Relaxed crystal structures

TeO2 (P212121), relaxed in PBE:
{"group": "P2_12_12_1", "cell": {"a": 4.504, "b": 5.139, "c": 8.847}, "sites": [["Te", "4a", 0.1148, 0.0451, 0.3961], ["O", "4a", 0.1597, 0.2445, 0.2198], ["O", "4a", 0.2197, 0.3578, 0.5405]]}

SrTeO3 (P213), relaxed in PBE:
{"group": "P2_13", "cell": {"a": 7.175}, "sites": [["Sr", "4a", 0.0826, 0.0826, 0.0826], ["Te", "4a", 0.3903, 0.3903, 0.3903], ["O", "12b", 0.2778, 0.6045, 0.5004]]}

BaTeO3 (P213), relaxed in PBE:
{"group": "P2_13", "cell": {"a": 7.492}, "sites": [["Ba", "4a", 0.0814, 0.0814, 0.0814], ["Te", "4a", 0.3939, 0.3939, 0.3939], ["O", "12b", 0.2849, 0.596, 0.5018]]}

MgTeO3 (P63mc), relaxed in PBE:
{"group": "P6_3mc", "cell": {"a": 5.659, "c": 5.542}, "sites": [["Mg", "2a", 0, 0, 0], ["Te", "2b", "1/3", "2/3", 0.0898], ["O", "6c", 0.1622, 0.8378, 0.248]]}

CaTeO3 (P63mc), relaxed in PBE:
{"group": "P6_3mc", "cell": {"a": 5.978, "c": 6.376}, "sites": [["Ca", "2a", 0, 0, 0], ["Te", "2b", "1/3", "2/3", 0.1245], ["O", "6c", 0.1696, 0.8304, 0.2551]]}

PbTeO3 (P41), relaxed in PBE:
{"group": "P4_1", "cell": {"a": 5.468, "c": 12.273}, "sites": [["Pb", "4a", 0.267, 0.261, 0.5], ["Te", "4a", 0.2378, 0.2551, 0.0028], ["O", "4a", 0.3717, 0.5625, 0.0474], ["O", "4a", 0.4756, 0.1202, 0.9072], ["O", "4a", 0.0194, 0.3914, 0.8992]]}

CaMg(TeO3)2 (P3m1), relaxed in PBE:
{"group": "P3m1", "cell": {"a": 5.802, "c": 6.018}, "sites": [["Mg", "1a", 0, 0, 0], ["Ca", "1a", 0, 0, 0.4884], ["Te", "1b", "1/3", "2/3", 0.0754], ["Te", "1c", "2/3", "1/3", 0.636], ["O", "3d", 0.1661, 0.8339, 0.2205], ["O", "3d", 0.8358, 0.1642, 0.7717]]}

SrTeO3 (P63mc), relaxed in PBE:
{"group": "P6_3mc", "cell": {"a": 6.161, "c": 6.936}, "sites": [["Sr", "2a", 0, 0, 0], ["Te", "2b", "1/3", "2/3", 0.1409], ["O", "6c", 0.1737, 0.8263, 0.2577]]}

Hf(TeO3)2 (P21/c), relaxed in PBE:
{"group": "P2_1/c", "cell": {"a": 5.203, "b": 9.105, "c": 7.358, "beta": 111.52}, "sites": [["Hf", "2a", 0, 0, 0], ["Te", "4e", 0.6424, 0.1407, 0.3318], ["O", "4e", 0.3344, 0.1473, 0.0952], ["O", "4e", 0.9059, 0.0565, 0.2435], ["O", "4e", 0.7433, 0.3392, 0.3248]]}

TeO2 (P41212), relaxed in PBE:
{"group": "P4_12_12", "cell": {"a": 4.997, "c": 7.655}, "sites": [["Te", "4a", 0.0346, 0.0346, 0], ["O", "8b", 0.1458, 0.2557, 0.1898]]}

Si(TeO3)2 (P21/c), relaxed in PBE:
{"group": "P2_1/c", "cell": {"a": 4.756, "b": 8.027, "c": 7.152, "beta": 113.88}, "sites": [["Si", "2a", 0, 0, 0], ["Te", "4e", 0.6172, 0.1397, 0.3095], ["O", "4e", 0.2671, 0.17, 0.0571], ["O", "4e", 0.9105, 0.0679, 0.2139], ["O", "4e", 0.7001, 0.3782, 0.3136]]}
